Relaxed point defects in Lu4As3Sb (R-3m)

Each is one defect in a periodic cell, named by the atoms that it adds and removes. Nearby atoms may have rearranged, and its site needn't be the most stable one. Unless it was free, the lattice is the bulk crystal's, which may come from another functional.

One interstitial H atom (As9HLu12Sb3), relaxed in r2SCAN+rVV10 with the lattice free:
25
Lattice="-6.0799 3.4901 -0.0047 -12.183 -0.0401 -0.017 0.0111 -2.3256 13.4504" pbc="T T T"
Lu -16.194 2.308 1.883
Lu -12.156 2.311 1.912
Lu -8.093 2.321 1.916
As -14.183 1.131 3.458
As -10.124 1.147 3.464
As -6.054 1.164 3.454
Lu -12.157 -0.031 5.098
Lu -8.095 -0.016 5.103
Lu -4.036 -0.003 5.11
As -10.127 -1.193 6.699
As -6.069 -1.18 6.707
As -2.006 -1.167 6.712
Lu -14.181 1.132 8.299
Lu -10.118 1.147 8.304
Lu -6.057 1.159 8.309
As -12.152 -0.03 9.938
As -8.092 -0.015 9.944
As -4.039 -0.008 9.965
Lu -10.119 -1.194 11.49
Lu -6.082 -1.192 11.519
Lu -1.999 -1.165 11.503
Sb -12.176 -2.319 13.423
Sb -8.092 -2.35 13.428
H -5.041 -0.585 13.435
Sb -10.088 1.11 13.43
